Relaxed structures from a DFT study of these cases:
- tricarbonyl(trimethylenemethane)ruthenium adsorbed on amorphous MoO3 with 4.1 OH per nm² (a model of molybdenum's native oxide)
- the reaction O-H* + Ru(tmm)(CO)3 → O-Ru(CO)3(tmm·H)* (Ru(tmm)(CO)3 = tricarbonyl(trimethylenemethane)ruthenium) on amorphous MoO3 with 4.1 OH per nm² (a model of molybdenum's native oxide)
- the reaction Ru(tmm)(CO)3 → Ru(tmm)(CO)2* + CO (Ru(tmm)(CO)3 = tricarbonyl(trimethylenemethane)ruthenium) on amorphous MoO3 with 4.1 OH per nm² (a model of molybdenum's native oxide)
- the reaction Ru(tmm)(CO)3 → C7H5O3Ru* + H* (by C-H scission; Ru(tmm)(CO)3 = tricarbonyl(trimethylenemethane)ruthenium) on amorphous MoO3 with 4.1 OH per nm² (a model of molybdenum's native oxide)

They can include metastable forms and reference structures, such as a clean host or a free molecule. Learned potentials proposed many of the starting structures, and made any amorphous part.

A slab (C7H12Mo24O78Ru), relaxed in r2SCAN+rVV10 with the first 43 atoms held:
122
Lattice="13 0 0 -6.5 11.2583 0 0 0 32.5" pbc="T T F"
O -2.15 4.494 6
O -0.95 9.185 7.228
O 8.567 1.091 7.396
Mo -2.117 4.834 7.626
O -1.539 6.527 7.747
O 6.435 5.624 7.984
O 9.152 5.327 8.115
O -0.499 4.086 8.322
O 10.257 3.019 8.43
O 5.812 8.746 8.506
O 2.169 2.164 8.592
O 3.189 4.625 8.637
Mo -1.074 8.255 8.609
O 0.763 7.199 8.722
Mo 8.962 1.84 8.828
O 2.924 8.847 8.979
O 7.749 3.328 9.081
Mo 7.602 5.463 9.164
O -2.623 8.65 9.317
O 4.824 2.537 9.488
Mo 2.947 3.269 9.6
O 0.022 9.267 9.84
O 9.829 0.616 9.915
O -0.38 1.605 9.936
O 7.693 7.056 9.885
Mo 1.635 8.255 9.87
Mo -0.29 3.282 9.985
O -5.095 9.765 10.029
O 7.378 1.193 10.089
Mo 6.277 8.704 10.109
O -2.503 11.09 10.23
Mo 6.331 2.698 10.397
O 1.331 3.843 10.587
O 6.424 4.612 10.554
O -1.199 6.78 10.633
O 5.244 7.024 10.683
O 5.21 9.742 10.908
Mo -3.538 9.984 10.949
O 9.081 5.018 10.977
O -1.529 3.874 11.064
O 2.178 7.141 11.236
O 3.85 4.557 11.278
O 2.118 9.838 11.312
O 3.018 2.052 11.421
Mo 9.039 0.267 11.635
O 9.101 2.418 11.624
Mo 4.904 5.764 11.883
O -2.709 8.579 12.002
O 5.991 2.471 12.061
Mo 9.721 4.009 12.224
Mo -1.517 7.218 12.263
O 7.184 8.349 12.335
O -4.102 10.898 12.336
O 10.339 0.19 12.679
O 0.157 7.735 12.773
O 7.586 0.586 12.904
O -2.16 5.73 12.941
Mo 2.801 1.703 13.112
O 0.864 1.961 13.073
O 6.097 5.151 13.146
O 3.902 6.666 13.066
Mo 1.933 7.064 13.204
O 4.554 0.787 13.451
O 11.077 3.01 13.48
O 8.578 4.256 13.582
O 3.324 3.136 13.821
O 1.484 5.565 13.821
Mo 6.244 1.17 13.979
Mo 7.279 8.398 14.074
Mo -0.553 2.164 14.235
O -1.805 7.9 14.5
O 2.228 8.154 14.503
O 6.523 2.826 14.653
Mo 7.062 4.687 14.734
O 7.49 6.716 14.704
O -4.327 9.23 14.734
O 5.836 9.137 14.806
O 11.987 0.617 14.913
O 2.355 0.767 14.959
H 2.97 9.353 15.12
O 6.404 0.199 15.381
O -0.034 3.145 15.523
O 3.465 10.119 15.548
H 8.724 6.747 15.821
H -1.409 10.732 15.799
H -0.755 4.52 15.999
O 5.565 5.112 16.044
O -2.258 10.245 16.007
H 4.442 6.857 16.087
Mo -2.31 8.267 16.106
O 8.195 4.554 16.174
O -1.411 5.205 16.29
O -3.494 6.743 16.427
H 6.173 7.079 16.421
Mo 5.057 10.342 16.378
Mo -4.188 10.982 16.401
O 2.395 3.209 16.467
C 5.32 6.429 16.576
O -5.933 10.679 16.632
O 10.288 2.855 16.785
C 3.411 3.348 16.945
Mo 9.983 4.537 16.94
O -1.006 7.956 17.098
H 10.825 1.37 17.208
O -3.795 9.151 17.357
O 11.111 0.459 17.494
O 5.129 9.065 17.473
H -4.554 8.609 17.598
O 2.742 0.739 17.671
O 7.154 1.861 17.68
C 6.342 2.656 17.66
Ru 4.989 4.027 17.828
H 2.963 6.174 17.775
C 5.091 6.177 18.055
H 7.195 5.807 18.39
C 3.776 5.894 18.433
O 9.846 4.851 18.59
C 6.195 5.667 18.783
C 4.496 3.286 19.466
H 3.519 5.75 19.476
H 6.126 5.566 19.86
O 4.198 2.845 20.474

A slab (C7H12Mo24O78Ru), relaxed in r2SCAN+rVV10 with the first 43 atoms held:
122
Lattice="13 0 0 -6.5 11.2583 0 0 0 32.5" pbc="T T F"
O -2.15 4.494 6
O -0.95 9.185 7.228
O 8.567 1.091 7.396
Mo -2.117 4.834 7.626
O -1.539 6.527 7.747
O 6.435 5.624 7.984
O 9.152 5.327 8.115
O -0.499 4.086 8.322
O 10.257 3.019 8.43
O 5.812 8.746 8.506
O 2.169 2.164 8.592
O 3.189 4.625 8.637
Mo -1.074 8.255 8.609
O 0.763 7.199 8.722
Mo 8.962 1.84 8.828
O 2.924 8.847 8.979
O 7.749 3.328 9.081
Mo 7.602 5.463 9.164
O -2.623 8.65 9.317
O 4.824 2.537 9.488
Mo 2.947 3.269 9.6
O 0.022 9.267 9.84
O 9.829 0.616 9.915
O -0.38 1.605 9.936
O 7.693 7.056 9.885
Mo 1.635 8.255 9.87
Mo -0.29 3.282 9.985
O -5.095 9.765 10.029
O 7.378 1.193 10.089
Mo 6.277 8.704 10.109
O -2.503 11.09 10.23
Mo 6.331 2.698 10.397
O 1.331 3.843 10.587
O 6.424 4.612 10.554
O -1.199 6.78 10.633
O 5.244 7.024 10.683
O 5.21 9.742 10.908
Mo -3.538 9.984 10.949
O 9.081 5.018 10.977
O -1.529 3.874 11.064
O 2.178 7.141 11.236
O 3.85 4.557 11.278
O 2.118 9.838 11.312
O 3.044 2.055 11.466
Mo 9.012 0.253 11.619
O 9.069 2.456 11.709
Mo 4.912 5.761 11.883
O -2.708 8.592 11.976
O 5.962 2.439 12.052
Mo 9.684 4.04 12.273
Mo -1.505 7.237 12.258
O 7.128 8.272 12.339
O -4.084 10.9 12.349
O 10.316 0.209 12.656
O 7.518 0.502 12.843
O 0.163 7.735 12.776
O -2.132 5.752 12.938
O 0.852 2.029 13.015
Mo 2.752 1.692 13.145
O 6.169 5.145 13.051
O 3.914 6.652 13.083
Mo 1.945 7.027 13.21
O 11.11 3.103 13.495
O 4.554 0.728 13.63
O 8.639 4.407 13.624
O 1.462 5.521 13.782
O 3.313 3.087 13.897
Mo 6.281 1.16 13.996
Mo 7.068 8.374 14.075
Mo -0.522 2.256 14.244
O -1.894 8.027 14.455
O 2.18 8.101 14.525
O 6.613 2.853 14.594
O 5.628 9.222 14.621
O -4.527 9.172 14.729
O 7.209 6.714 14.822
O 11.946 0.724 14.888
O 2.129 0.762 14.926
Mo 6.781 4.741 14.862
H 2.808 9.478 15.003
H -2.256 10.741 14.991
O 6.586 0.224 15.349
O 3.277 10.321 15.269
O 0.066 3.211 15.528
O 5.316 4.967 15.616
H -0.814 4.659 15.921
H 8.51 6.843 15.938
O -2.502 10.371 15.863
Mo -2.47 8.357 16.046
O -1.555 5.287 16.082
O 7.99 4.627 16.227
H 2.268 4.867 16.198
Mo 4.816 10.391 16.244
O -3.607 6.806 16.373
Mo -4.447 11.02 16.415
O 10.169 2.908 16.569
O 6.824 10.593 16.587
H 2.863 6.535 16.706
Mo 9.877 4.584 16.805
O 4.708 2.325 16.896
C 2.5 5.558 17
H 10.637 1.399 17.111
O -1.183 8.091 17.064
O 4.722 9.033 17.212
O 10.869 0.474 17.399
O -3.886 9.263 17.358
C 4.337 3.161 17.591
O 2.319 0.838 17.664
H -4.559 8.733 17.8
H 1.27 3.358 17.866
C 1.82 5.423 18.25
O 6.188 6.369 18.273
C 5.266 5.704 18.436
O 9.895 4.817 18.465
C 1.525 4.078 18.633
Ru 3.705 4.623 18.641
H 2.669 7.252 19.048
C 2.315 6.26 19.298
H 1.123 3.892 19.622
H 1.925 6.128 20.3
C 4.11 3.906 20.373
O 4.315 3.482 21.415

A slab (C7H12Mo24O78Ru), relaxed in r2SCAN+rVV10 with the first 43 atoms held:
122
Lattice="13 0 0 -6.5 11.2583 0 0 0 32.5" pbc="T T F"
O -2.15 4.494 6
O -0.95 9.185 7.228
O 8.567 1.091 7.396
Mo -2.117 4.834 7.626
O -1.539 6.527 7.747
O 6.435 5.624 7.984
O 9.152 5.327 8.115
O -0.499 4.086 8.322
O 10.257 3.019 8.43
O 5.812 8.746 8.506
O 2.169 2.164 8.592
O 3.189 4.625 8.637
Mo -1.074 8.255 8.609
O 0.763 7.199 8.722
Mo 8.962 1.84 8.828
O 2.924 8.847 8.979
O 7.749 3.328 9.081
Mo 7.602 5.463 9.164
O -2.623 8.65 9.317
O 4.824 2.537 9.488
Mo 2.947 3.269 9.6
O 0.022 9.267 9.84
O 9.829 0.616 9.915
O -0.38 1.605 9.936
O 7.693 7.056 9.885
Mo 1.635 8.255 9.87
Mo -0.29 3.282 9.985
O -5.095 9.765 10.029
O 7.378 1.193 10.089
Mo 6.277 8.704 10.109
O -2.503 11.09 10.23
Mo 6.331 2.698 10.397
O 1.331 3.843 10.587
O 6.424 4.612 10.554
O -1.199 6.78 10.633
O 5.244 7.024 10.683
O 5.21 9.742 10.908
Mo -3.538 9.984 10.949
O 9.081 5.018 10.977
O -1.529 3.874 11.064
O 2.178 7.141 11.236
O 3.85 4.557 11.278
O 2.118 9.838 11.312
O 3.04 2.048 11.445
Mo 9.023 0.252 11.621
O 9.073 2.451 11.695
Mo 4.909 5.762 11.884
O -2.707 8.591 11.976
O 5.971 2.446 12.056
Mo 9.676 4.036 12.274
Mo -1.508 7.23 12.259
O 7.133 8.286 12.344
O -4.084 10.9 12.349
O 10.325 0.201 12.661
O 7.538 0.518 12.85
O 0.16 7.725 12.777
O -2.139 5.744 12.934
O 0.851 2.025 13.002
Mo 2.753 1.69 13.127
O 6.145 5.137 13.076
O 3.915 6.66 13.078
Mo 1.945 7.03 13.215
O 11.098 3.082 13.485
O 4.567 0.72 13.598
O 8.621 4.385 13.621
O 1.473 5.526 13.803
O 3.336 3.081 13.868
Mo 6.28 1.172 13.983
Mo 7.087 8.386 14.081
Mo -0.524 2.251 14.229
O -1.89 8.006 14.447
O 2.182 8.113 14.52
O 6.536 2.865 14.628
O 5.669 9.257 14.645
O -4.497 9.162 14.739
O 7.206 6.721 14.82
O 11.962 0.727 14.911
O 2.162 0.77 14.902
Mo 6.747 4.751 14.887
H -2.245 10.707 14.93
H 2.848 9.452 15.055
O 6.576 0.245 15.347
O 3.308 10.291 15.345
O 0.064 3.239 15.486
O 5.324 5.013 15.705
H -0.86 4.619 15.85
O -2.464 10.366 15.82
H 8.52 6.853 15.916
O -1.581 5.267 16.034
Mo -2.46 8.352 16.038
O 7.984 4.635 16.224
Mo 4.865 10.408 16.282
H 2.326 3.652 16.395
O -3.613 6.823 16.383
Mo -4.385 11.057 16.414
H 1.006 5.732 16.457
O 10.131 2.89 16.552
O -6.113 10.666 16.62
Mo 9.867 4.566 16.791
O -1.171 8.076 17.054
H 10.677 1.404 17.177
C 2.95 4.055 17.183
C 1.648 6.084 17.254
O 4.856 9.049 17.254
O 10.9 0.472 17.442
H 3.851 3.5 17.414
C 2.923 5.463 17.431
O -3.828 9.306 17.366
H 1.519 7.118 17.546
O 2.457 0.897 17.625
H -4.493 8.801 17.847
O 9.902 4.814 18.448
O -0.599 2.874 18.474
C 3.652 5.89 18.583
C 0.286 3.574 18.683
H 4.572 5.377 18.836
H 3.579 6.924 18.895
Ru 1.807 4.67 18.999
C 2.64 3.451 20.214
C 1.003 5.83 20.297
O 3.177 2.718 20.909
O 0.528 6.555 21.043

A slab (C7H12Mo24O78Ru), relaxed in r2SCAN+rVV10 with the first 43 atoms held:
122
Lattice="13 0 0 -6.5 11.2583 0 0 0 32.5" pbc="T T F"
O -2.15 4.494 6
O -0.95 9.185 7.228
O 8.567 1.091 7.396
Mo -2.117 4.834 7.626
O -1.539 6.527 7.747
O 6.435 5.624 7.984
O 9.152 5.327 8.115
O -0.499 4.086 8.322
O 10.257 3.019 8.43
O 5.812 8.746 8.506
O 2.169 2.164 8.592
O 3.189 4.625 8.637
Mo -1.074 8.255 8.609
O 0.763 7.199 8.722
Mo 8.962 1.84 8.828
O 2.924 8.847 8.979
O 7.749 3.328 9.081
Mo 7.602 5.463 9.164
O -2.623 8.65 9.317
O 4.824 2.537 9.488
Mo 2.947 3.269 9.6
O 0.022 9.267 9.84
O 9.829 0.616 9.915
O -0.38 1.605 9.936
O 7.693 7.056 9.885
Mo 1.635 8.255 9.87
Mo -0.29 3.282 9.985
O -5.095 9.765 10.029
O 7.378 1.193 10.089
Mo 6.277 8.704 10.109
O -2.503 11.09 10.23
Mo 6.331 2.698 10.397
O 1.331 3.843 10.587
O 6.424 4.612 10.554
O -1.199 6.78 10.633
O 5.244 7.024 10.683
O 5.21 9.742 10.908
Mo -3.538 9.984 10.949
O 9.081 5.018 10.977
O -1.529 3.874 11.064
O 2.178 7.141 11.236
O 3.85 4.557 11.278
O 2.118 9.838 11.312
O 3.044 2.054 11.457
Mo 9.02 0.251 11.62
O 9.072 2.455 11.712
Mo 4.91 5.762 11.882
O -2.711 8.591 11.972
O 5.966 2.437 12.053
Mo 9.678 4.042 12.278
Mo -1.505 7.237 12.259
O -4.086 10.902 12.347
O 7.099 8.27 12.356
O 10.324 0.203 12.657
O 7.53 0.499 12.845
O 0.165 7.732 12.776
O -2.136 5.755 12.937
O 0.859 2.056 13.013
Mo 2.754 1.69 13.137
O 6.153 5.129 13.059
O 3.922 6.664 13.08
Mo 1.954 7.054 13.217
O 11.109 3.115 13.497
O 4.562 0.718 13.615
O 8.627 4.404 13.627
O 1.489 5.562 13.837
O 3.338 3.073 13.893
Mo 6.285 1.155 13.989
Mo 7.044 8.377 14.092
Mo -0.514 2.281 14.243
O -1.886 8.03 14.437
O 2.204 8.162 14.5
O 6.599 2.844 14.603
O -4.531 9.148 14.733
O 5.629 9.259 14.652
O 7.141 6.713 14.836
O 2.131 0.746 14.897
O 11.965 0.745 14.889
Mo 6.75 4.74 14.872
H -2.257 10.729 14.945
H 2.825 9.528 15.01
O 6.579 0.225 15.35
O 3.287 10.368 15.299
O 0.064 3.238 15.528
O 5.287 4.912 15.645
O -2.491 10.37 15.826
H -0.83 4.661 15.921
H 8.481 6.867 15.997
Mo -2.472 8.362 16.026
O -1.563 5.296 16.092
O 7.965 4.643 16.234
O -3.602 6.804 16.339
Mo 4.83 10.448 16.264
Mo -4.421 11.035 16.408
O 10.147 2.924 16.547
O 6.845 10.648 16.618
Mo 9.857 4.599 16.795
O -1.185 8.1 17.047
H 10.633 1.458 17.106
H 2.944 5.014 17.061
H 3.395 6.799 17.108
O 4.735 9.1 17.25
O -3.881 9.271 17.338
O 10.886 0.539 17.406
O 2.424 0.879 17.616
C 3.23 5.876 17.651
H -4.585 8.729 17.725
O 5.767 2.807 17.856
O 6.993 7.288 18.004
C 5.452 3.79 18.352
C 6.193 6.576 18.436
O 9.861 4.823 18.457
C 2.838 5.941 19.022
Ru 4.857 5.432 19.143
H 2.513 3.799 19.156
H 3.567 7.97 19.267
C 2.814 4.685 19.703
C 3.406 7.023 19.766
H 2.634 4.673 20.771
H 3.239 7.063 20.835
C 5.662 5.171 20.865
O 6.106 5.028 21.907

A slab (C7H12Mo24O78Ru), relaxed in r2SCAN+rVV10 with the first 43 atoms held:
122
Lattice="13 0 0 -6.5 11.2583 0 0 0 32.5" pbc="T T F"
O -2.15 4.494 6
O -0.95 9.185 7.228
O 8.567 1.091 7.396
Mo -2.117 4.834 7.626
O -1.539 6.527 7.747
O 6.435 5.624 7.984
O 9.152 5.327 8.115
O -0.499 4.086 8.322
O 10.257 3.019 8.43
O 5.812 8.746 8.506
O 2.169 2.164 8.592
O 3.189 4.625 8.637
Mo -1.074 8.255 8.609
O 0.763 7.199 8.722
Mo 8.962 1.84 8.828
O 2.924 8.847 8.979
O 7.749 3.328 9.081
Mo 7.602 5.463 9.164
O -2.623 8.65 9.317
O 4.824 2.537 9.488
Mo 2.947 3.269 9.6
O 0.022 9.267 9.84
O 9.829 0.616 9.915
O -0.38 1.605 9.936
O 7.693 7.056 9.885
Mo 1.635 8.255 9.87
Mo -0.29 3.282 9.985
O -5.095 9.765 10.029
O 7.378 1.193 10.089
Mo 6.277 8.704 10.109
O -2.503 11.09 10.23
Mo 6.331 2.698 10.397
O 1.331 3.843 10.587
O 6.424 4.612 10.554
O -1.199 6.78 10.633
O 5.244 7.024 10.683
O 5.21 9.742 10.908
Mo -3.538 9.984 10.949
O 9.081 5.018 10.977
O -1.529 3.874 11.064
O 2.178 7.141 11.236
O 3.85 4.557 11.278
O 2.118 9.838 11.312
O 3.055 2.056 11.449
Mo 9.035 0.269 11.638
O 9.085 2.431 11.686
Mo 4.914 5.76 11.878
O 5.946 2.435 12.047
O -2.712 8.586 11.982
Mo 9.715 4.035 12.244
Mo -1.506 7.238 12.257
O -4.097 10.889 12.347
O 7.127 8.268 12.376
O 10.335 0.205 12.685
O 7.547 0.538 12.848
O 0.166 7.734 12.789
O 0.83 1.97 12.964
O -2.15 5.766 12.952
Mo 2.78 1.693 13.127
O 6.134 5.134 13.094
O 3.925 6.669 13.075
Mo 1.957 7.078 13.204
O 11.1 3.078 13.492
O 8.598 4.349 13.617
O 4.49 0.747 13.654
O 1.509 5.587 13.842
O 3.232 3.123 13.885
Mo 6.282 1.118 14.019
Mo 7.092 8.389 14.112
Mo -0.506 2.241 14.196
O -1.873 8.061 14.453
O 2.237 8.178 14.501
O 6.669 2.787 14.591
Mo 7.005 4.653 14.736
O 5.673 9.293 14.689
O -4.477 9.142 14.797
O 2.088 0.774 14.912
O 7.151 6.747 14.861
H -2.28 10.806 14.945
O 11.975 0.743 14.958
H 2.844 9.508 14.991
O 6.59 0.196 15.387
O 0.107 3.281 15.4
O 3.299 10.331 15.357
H -0.856 4.655 15.775
O 5.322 4.727 15.794
O -2.489 10.433 15.832
H 8.533 6.87 15.887
O -1.536 5.315 16.049
Mo -2.479 8.424 16.021
O 8.076 4.626 16.241
Mo 4.866 10.44 16.26
H 5.396 6.715 16.406
O -3.61 6.878 16.375
Mo -4.402 11.105 16.434
H 3.823 5.911 16.553
O 10.259 2.963 16.736
C 5.029 5.713 16.656
O -6.115 10.675 16.688
Mo 9.922 4.64 16.854
O -1.211 8.143 17.073
H 10.708 1.443 17.181
O 4.829 9.073 17.256
O 10.916 0.503 17.441
O -3.827 9.367 17.415
O 2.458 0.989 17.614
H 4.591 3.353 17.784
H -4.539 8.835 17.783
O 1.803 8.515 17.898
O 0.741 3.938 17.952
C 1.635 4.633 17.958
C 5.22 5.384 18.119
C 2.28 7.502 18.062
Ru 3.158 5.785 18.342
C 4.708 4.133 18.525
O 9.938 5.003 18.499
H 5.455 7.475 18.601
C 5.21 6.494 18.985
H 4.811 3.82 19.557
H 5.331 6.333 20.05
C 2.676 5.748 20.14
O 2.4 5.73 21.246

A slab (C7H12Mo24O78Ru), relaxed in r2SCAN+rVV10 with the first 43 atoms held:
122
Lattice="13 0 0 -6.5 11.2583 0 0 0 32.5" pbc="T T F"
O -2.151 4.494 6
O -0.95 9.185 7.229
O 8.567 1.091 7.396
Mo -2.117 4.834 7.626
O -1.539 6.527 7.747
O 6.435 5.624 7.984
O 9.152 5.327 8.115
O -0.499 4.087 8.322
O 10.257 3.019 8.43
O 5.813 8.746 8.506
O 2.169 2.164 8.592
O 3.189 4.625 8.637
Mo -1.074 8.255 8.609
O 0.763 7.199 8.722
Mo 8.963 1.84 8.828
O 2.924 8.847 8.979
O 7.749 3.328 9.081
Mo 7.602 5.463 9.164
O -2.623 8.65 9.317
O 4.824 2.537 9.488
Mo 2.947 3.269 9.6
O 0.022 9.267 9.84
O 9.829 0.616 9.915
O -0.38 1.605 9.937
O 7.693 7.056 9.885
Mo 1.635 8.255 9.87
Mo -0.291 3.282 9.985
O -5.095 9.765 10.029
O 7.378 1.193 10.089
Mo 6.277 8.704 10.109
O -2.503 11.09 10.23
Mo 6.331 2.698 10.397
O 1.331 3.843 10.587
O 6.424 4.612 10.554
O -1.199 6.78 10.633
O 5.244 7.024 10.683
O 5.21 9.742 10.908
Mo -3.538 9.984 10.949
O 9.081 5.018 10.977
O -1.529 3.874 11.064
O 2.178 7.141 11.236
O 3.85 4.557 11.278
O 2.118 9.838 11.312
O 3.029 2.052 11.47
Mo 9.001 0.252 11.603
O 9.082 2.463 11.713
Mo 4.906 5.762 11.886
O -2.678 8.601 11.991
O 5.986 2.441 12.053
Mo -1.474 7.264 12.25
Mo 9.691 4.044 12.274
O -4.09 10.884 12.342
O 7.19 8.279 12.358
O 10.285 0.211 12.703
O 0.168 7.812 12.738
O 7.555 0.508 12.804
O 0.796 2.071 12.966
O -2.084 5.757 12.969
O 6.133 5.155 13.058
O 3.905 6.674 13.105
Mo 2.752 1.709 13.182
Mo 1.992 7.131 13.214
O 11.132 3.15 13.504
O 4.583 0.774 13.622
O 8.673 4.424 13.654
O 3.256 3.133 13.917
O 1.439 5.71 13.925
Mo 6.314 1.167 13.996
Mo 7.124 8.382 14.096
Mo -0.491 2.288 14.232
H 3.525 10.931 14.281
O 2.21 8.341 14.41
O -1.88 7.987 14.463
O 6.639 2.798 14.64
H -1.803 5.439 14.609
O 5.71 9.253 14.628
O 2.158 0.74 14.82
O -4.453 9.126 14.815
O 11.984 0.684 14.885
Mo 6.723 4.772 14.89
O 7.166 6.733 14.894
H -2.189 10.741 14.905
H 2.876 9.685 15.006
O 3.334 10.555 15.173
O 6.616 0.15 15.303
O 0.165 3.189 15.485
O -1.735 5.271 15.582
O 5.296 4.876 15.732
O -2.407 10.393 15.797
H 8.471 6.897 15.975
Mo -2.473 8.381 16.033
H 4.643 7.208 16.141
O 10.176 2.807 16.297
O 8.059 4.598 16.307
H 2.959 5.465 16.342
Mo 5.098 10.666 16.325
O -3.646 6.869 16.415
Mo -4.26 11.101 16.431
Mo 9.863 4.613 16.574
O -6.084 10.69 16.698
C 4.112 7.777 16.901
H 10.405 2.116 16.952
C 2.436 6.068 17.074
O -1.207 8.053 17.071
O 4.542 9.045 17.071
C 2.726 7.46 17.174
H 1.443 5.731 17.347
O 10.984 0.507 17.448
O -3.773 9.364 17.427
O 2.574 1.027 17.548
H -4.467 8.851 17.853
O 10.199 4.832 18.19
C 2.133 8.175 18.248
H 2.433 9.198 18.433
H 1.131 7.902 18.55
O 5.804 4.435 18.681
C 5.017 5.261 18.729
Ru 3.701 6.653 18.837
C 4.665 7.779 20.05
C 2.644 5.767 20.154
O 5.238 8.493 20.734
O 1.978 5.243 20.92

A slab (C6H12Mo24O77Ru), relaxed in r2SCAN+rVV10 with the first 43 atoms held:
120
Lattice="13 0 0 -6.5 11.2583 0 0 0 32.5" pbc="T T F"
O -2.151 4.494 6
O -0.95 9.185 7.229
O 8.567 1.091 7.396
Mo -2.117 4.834 7.626
O -1.539 6.527 7.747
O 6.435 5.624 7.984
O 9.152 5.327 8.115
O -0.499 4.087 8.322
O 10.257 3.019 8.43
O 5.813 8.746 8.506
O 2.169 2.164 8.592
O 3.189 4.625 8.637
Mo -1.074 8.255 8.609
O 0.763 7.199 8.722
Mo 8.963 1.84 8.828
O 2.924 8.847 8.979
O 7.749 3.328 9.081
Mo 7.602 5.463 9.164
O -2.623 8.65 9.317
O 4.824 2.537 9.488
Mo 2.947 3.269 9.6
O 0.022 9.267 9.84
O 9.829 0.616 9.915
O -0.38 1.605 9.937
O 7.693 7.056 9.885
Mo 1.635 8.255 9.87
Mo -0.291 3.282 9.985
O -5.095 9.765 10.029
O 7.378 1.193 10.089
Mo 6.277 8.704 10.109
O -2.503 11.09 10.23
Mo 6.331 2.698 10.397
O 1.331 3.843 10.587
O 6.424 4.612 10.554
O -1.199 6.78 10.633
O 5.244 7.024 10.683
O 5.21 9.742 10.908
Mo -3.538 9.984 10.949
O 9.081 5.018 10.977
O -1.529 3.874 11.064
O 2.178 7.141 11.236
O 3.85 4.557 11.278
O 2.118 9.838 11.312
O 3.042 2.05 11.441
Mo 9.024 0.252 11.621
O 9.072 2.45 11.696
Mo 4.909 5.761 11.886
O -2.714 8.588 11.977
O 5.972 2.447 12.056
Mo 9.674 4.036 12.275
Mo -1.511 7.229 12.259
O -4.087 10.9 12.346
O 7.117 8.28 12.368
O 10.327 0.2 12.66
O 7.538 0.514 12.848
O 0.154 7.735 12.775
O -2.135 5.739 12.933
O 0.853 2.042 12.991
Mo 2.754 1.692 13.125
O 6.137 5.141 13.093
O 3.916 6.667 13.074
Mo 1.949 7.064 13.215
O 11.094 3.082 13.486
O 4.57 0.716 13.593
O 8.616 4.388 13.618
O 1.481 5.578 13.847
O 3.345 3.078 13.87
Mo 6.281 1.169 13.981
Mo 7.051 8.382 14.102
Mo -0.518 2.258 14.222
O -1.908 7.985 14.446
O 2.197 8.186 14.484
O 6.551 2.861 14.624
O 5.617 9.229 14.643
O 7.192 6.721 14.849
O -4.557 9.211 14.78
O 11.977 0.732 14.908
O 2.145 0.759 14.871
Mo 6.743 4.745 14.901
H -2.213 10.665 14.918
H 2.828 9.538 15.041
O 6.577 0.242 15.344
O 3.293 10.37 15.344
O 0.068 3.247 15.478
O 5.318 4.967 15.725
O -2.447 10.332 15.807
H -0.826 4.654 15.859
H 8.524 6.847 15.945
O -1.563 5.28 16.051
Mo -2.432 8.329 16.054
O 8.001 4.623 16.223
Mo 4.848 10.432 16.294
Mo -4.415 10.969 16.329
O -3.603 6.806 16.396
O 10.177 2.895 16.566
O 6.85 10.629 16.624
Mo 9.884 4.572 16.797
O -1.124 8.052 17.043
H 10.647 1.421 17.154
O 4.79 9.068 17.256
O -3.8 9.27 17.371
O 10.916 0.512 17.464
O 2.44 0.807 17.592
H 0.152 2.789 17.885
H -4.452 8.746 17.85
O 4.717 3.955 18.509
H 0.955 4.313 18.537
O 9.919 4.815 18.455
C 3.892 3.187 18.729
C 0.733 3.262 18.668
H -0.082 0.799 19.322
Ru 2.505 1.998 19.251
C 0.701 2.708 19.98
C 0.528 1.297 20.068
C 3.603 0.915 20.361
H 1.981 4.277 20.78
C 1.721 3.228 20.857
H 0.591 0.821 21.039
O 4.222 0.32 21.122
H 1.824 2.792 21.843
